Relaxed structures: P4/mmm MnPd(001) on Pm-3m PbTiO3(100)

1 cell of MnPd(001) on 1 of PbTiO3(100), with [1-10] along [010]; the film is strained by −2.2% and −2.2% in the plane and +2.4% along its normal. The learned potential PET-MAD placed the film on the substrate, for up to three pairs of terminations. DFT then relaxed up to 6 Å on each side of the interface, with the rest of the substrate held and the rest of the film rigid, and the same atoms of each slab alone.

The interface (8 Mn, 15 O, 5 Pb, 8 Pd and 5 Ti atoms), relaxed in r2SCAN+rVV10:
41
Lattice="3.9296 0 0 0 3.9296 0 0 0 46.08" pbc="T T F"
Pb 0.438 0.048 6.782
O 1.829 1.958 6.768
Ti 2.093 1.986 8.642
O 3.89 1.934 8.689
O 1.842 3.921 8.651
Pb 0.21 0.032 10.697
O 1.879 1.951 10.664
O 1.965 0 12.625
O 0 1.965 12.625
Ti 1.965 1.965 12.625
Pb 0 0 14.59
O 1.965 1.965 14.59
O 1.965 0 16.555
O 0 1.965 16.555
Ti 1.965 1.965 16.555
Pb 0 0 18.519
O 1.965 1.965 18.519
Ti 2.001 1.967 20.461
O 3.899 1.956 20.512
O 1.909 3.925 20.503
Pb 0.143 0.013 22.373
O 1.887 1.959 22.445
Ti 2.012 1.964 24.345
O 3.922 1.961 24.543
O 1.941 3.927 24.476
Mn 0.017 1.961 26.506
Mn 1.964 3.927 26.471
Pd 1.971 1.961 28.298
Pd 0.004 3.926 28.319
Mn 0.003 1.96 30.17
Mn 1.967 3.925 30.169
Pd 1.967 1.96 32.022
Pd 0.002 3.925 32.022
Mn 0.002 1.96 33.865
Mn 1.967 3.925 33.865
Pd 1.967 1.96 35.709
Pd 0.002 3.925 35.709
Mn 0.002 1.96 37.553
Mn 1.967 3.925 37.553
Pd 1.967 1.96 39.396
Pd 0.002 3.925 39.396

The strained slab of P4/mmm MnPd(001) alone (8 Mn and 8 Pd atoms), relaxed in r2SCAN+rVV10:
16
Lattice="3.9296 0 0 0 3.9296 0 0 0 25.92" pbc="T T F"
Mn 3.928 1.959 6.487
Mn 1.963 3.924 6.487
Pd 1.963 1.959 8.326
Pd 3.927 3.923 8.326
Mn 3.928 1.959 10.196
Mn 1.963 3.924 10.196
Pd 1.963 1.959 12.038
Pd 3.928 3.924 12.038
Mn 3.928 1.959 13.882
Mn 1.963 3.924 13.882
Pd 1.963 1.959 15.726
Pd 3.928 3.924 15.726
Mn 3.928 1.959 17.569
Mn 1.963 3.924 17.569
Pd 1.963 1.959 19.413
Pd 3.928 3.924 19.413
